Relaxed structures: Im-3m Na(110) on P63/m Ti3Se4(10-10)

6 cells of Na(110) on 2 of Ti3Se4(10-10), with [1-1-1] along [0001]; the film is strained by −1.5% and −3.8% in the plane and +2.3% along its normal. The learned potential PET-MAD placed the film on the substrate, for up to three pairs of terminations. DFT then relaxed up to 6 Å on each side of the interface, with the rest of the substrate held and the rest of the film rigid, and the same atoms of each slab alone.

The interface (Na24Se32Ti24), relaxed in r2SCAN+rVV10:
80
Lattice="7.136 0 0 0 9.8573 0 0 0 40.32" pbc="T T F"
Ti 2.682 5.456 7.064
Ti 6.25 5.456 7.064
Se 2.675 3.107 7.322
Se 6.243 3.107 7.322
Se 0.896 6.734 8.175
Se 4.464 6.734 8.175
Ti 0.894 4.183 8.874
Ti 4.462 4.183 8.874
Se 0.89 1.992 10.355
Se 4.458 1.992 10.355
Se 2.675 4.961 10.64
Se 6.243 4.961 10.64
Se 2.676 8.645 10.786
Se 6.244 8.645 10.786
Ti 0.894 6.846 10.868
Ti 4.462 6.846 10.868
Ti 2.676 1.151 11.941
Ti 6.244 1.151 11.941
Ti 0.892 3.812 12.144
Ti 4.46 3.812 12.144
Se 0.892 6.175 13.322
Se 4.46 6.175 13.322
Ti 2.676 7.984 13.263
Ti 6.244 7.984 13.263
Se 0.892 0 13.471
Se 4.46 0 13.471
Se 2.676 2.958 13.74
Se 6.244 2.958 13.74
Ti 2.676 0.756 15.198
Ti 6.244 0.756 15.198
Se 2.676 8.146 15.899
Se 6.244 8.146 15.899
Se 0.892 1.712 16.735
Se 4.46 1.712 16.735
Ti 0.892 9.101 17.436
Ti 4.46 9.101 17.436
Se 0.902 6.927 18.988
Se 4.47 6.927 18.988
Se 2.681 0.075 19.127
Se 6.249 0.074 19.128
Se 2.687 3.836 19.126
Se 6.255 3.836 19.126
Ti 0.901 1.948 19.327
Ti 4.47 1.948 19.327
Ti 2.687 6.082 20.59
Ti 6.255 6.082 20.59
Ti 0.897 8.877 20.638
Ti 4.464 8.877 20.637
Ti 2.696 3.216 21.477
Ti 6.264 3.216 21.477
Se 0.91 1.4 21.843
Se 4.478 1.4 21.843
Se 0.911 4.91 22.24
Se 4.479 4.91 22.24
Se 2.678 7.999 22.277
Se 6.246 8 22.277
Na 0.857 9.345 24.122
Na 4.425 9.344 24.121
Na 2.712 5.995 24.345
Na 6.279 5.995 24.345
Na 1.083 2.819 24.482
Na 4.651 2.819 24.482
Na 2.768 1.068 27.273
Na 6.336 1.069 27.272
Na 0.238 4.431 27.43
Na 3.806 4.431 27.43
Na 1.495 7.683 27.366
Na 5.063 7.683 27.366
Na 1.5 2.754 30.301
Na 5.068 2.754 30.301
Na 2.689 6.04 30.301
Na 6.257 6.04 30.301
Na 0.311 9.326 30.301
Na 3.879 9.326 30.301
Na 2.693 1.115 33.255
Na 6.261 1.115 33.255
Na 0.314 4.401 33.255
Na 3.882 4.401 33.255
Na 1.503 7.687 33.255
Na 5.071 7.687 33.255

The strained slab of Im-3m Na(110) alone (Na24), relaxed in r2SCAN+rVV10:
24
Lattice="7.136 0 0 0 9.8573 0 0 0 22.4" pbc="T T F"
Na 1.52 2.74 6.753
Na 5.088 2.74 6.753
Na 2.709 6.025 6.753
Na 6.277 6.025 6.753
Na 0.33 9.311 6.753
Na 3.898 9.311 6.753
Na 2.707 1.095 9.71
Na 6.274 1.095 9.71
Na 0.328 4.38 9.71
Na 3.896 4.38 9.71
Na 1.517 7.666 9.71
Na 5.085 7.666 9.71
Na 1.515 2.734 12.692
Na 5.083 2.734 12.692
Na 2.705 6.02 12.692
Na 6.273 6.02 12.692
Na 0.326 9.305 12.692
Na 3.894 9.305 12.692
Na 2.708 1.095 15.647
Na 6.276 1.095 15.647
Na 0.329 4.38 15.647
Na 3.897 4.38 15.647
Na 1.519 7.666 15.647
Na 5.087 7.666 15.647

The interface (Na24Se32Ti24), relaxed in r2SCAN+rVV10:
80
Lattice="7.136 0 0 0 9.8573 0 0 0 40.96" pbc="T T F"
Se 2.68 3.688 6.79
Se 6.248 3.688 6.79
Ti 0.896 3.926 8.414
Ti 4.464 3.926 8.414
Se 0.892 1.916 9.851
Se 4.46 1.916 9.851
Se 2.676 5.045 10.011
Se 6.244 5.045 10.011
Se 2.677 8.636 10.22
Se 6.245 8.636 10.22
Ti 0.894 6.875 10.504
Ti 4.462 6.875 10.504
Ti 2.676 1.135 11.472
Ti 6.244 1.135 11.472
Ti 0.893 3.797 11.623
Ti 4.461 3.797 11.623
Ti 2.678 7.988 12.741
Ti 6.245 7.988 12.741
Se 0.892 6.175 12.83
Se 4.46 6.175 12.83
Se 0.892 0 12.98
Se 4.46 0 12.98
Se 2.676 2.958 13.248
Se 6.244 2.958 13.248
Ti 2.676 0.756 14.706
Ti 6.244 0.756 14.706
Se 2.676 8.146 15.407
Se 6.244 8.146 15.407
Se 0.892 1.712 16.244
Se 4.46 1.712 16.244
Ti 0.892 9.101 16.945
Ti 4.46 9.101 16.945
Se 0.892 6.899 18.402
Se 4.46 6.899 18.402
Se 2.676 0.033 18.649
Se 6.244 0.032 18.649
Se 2.676 3.736 18.72
Se 6.244 3.736 18.72
Ti 0.892 1.89 18.872
Ti 4.461 1.891 18.871
Ti 2.676 6.054 20.016
Ti 6.244 6.054 20.016
Ti 0.892 8.794 20.121
Ti 4.46 8.794 20.121
Ti 2.676 3.096 21.134
Ti 6.245 3.096 21.134
Se 0.892 1.283 21.38
Se 4.46 1.283 21.38
Se 0.893 4.867 21.523
Se 4.461 4.866 21.522
Se 2.676 7.961 21.761
Se 6.244 7.961 21.761
Ti 2.678 5.786 23.055
Ti 6.244 5.786 23.055
Na 0.893 2.529 24.022
Na 4.461 2.525 24.023
Na 2.698 8.845 24.535
Na 6.266 8.844 24.534
Se 0.893 6.387 24.826
Se 4.461 6.389 24.827
Na 2.66 4.567 26.133
Na 6.227 4.569 26.133
Na 2.738 1.047 27.697
Na 6.306 1.048 27.691
Na 1.113 7.449 27.852
Na 4.681 7.451 27.852
Na 0.74 4.019 28.849
Na 4.309 4.021 28.849
Na 1.73 2.373 31.248
Na 5.298 2.373 31.248
Na 2.919 5.659 31.248
Na 6.487 5.659 31.248
Na 0.541 8.944 31.248
Na 4.109 8.944 31.248
Na 2.923 0.734 34.203
Na 6.491 0.734 34.203
Na 0.544 4.019 34.203
Na 4.112 4.019 34.203
Na 1.734 7.305 34.203
Na 5.302 7.305 34.203
